Relaxed crystal structures

TbFeB (P4/nmm), relaxed in r2SCAN:
{"group": "P4/nmm", "origin": 2, "cell": {"a": 3.435, "c": 8.119}, "sites": [["Tb", "2c", 0.25, 0.25, 0.3057], ["Fe", "2a", 0.75, 0.25, 0], ["B", "2c", 0.25, 0.25, 0.8525]]}

TbFeB (Pnma), relaxed in r2SCAN:
{"group": "Pnma", "cell": {"a": 6.287, "b": 3.538, "c": 8.37}, "sites": [["Tb", "4c", 0.0312, 0.25, 0.6792], ["Fe", "4c", 0.1258, 0.25, 0.0184], ["B", "4c", 0.7998, 0.25, 0.0793]]}
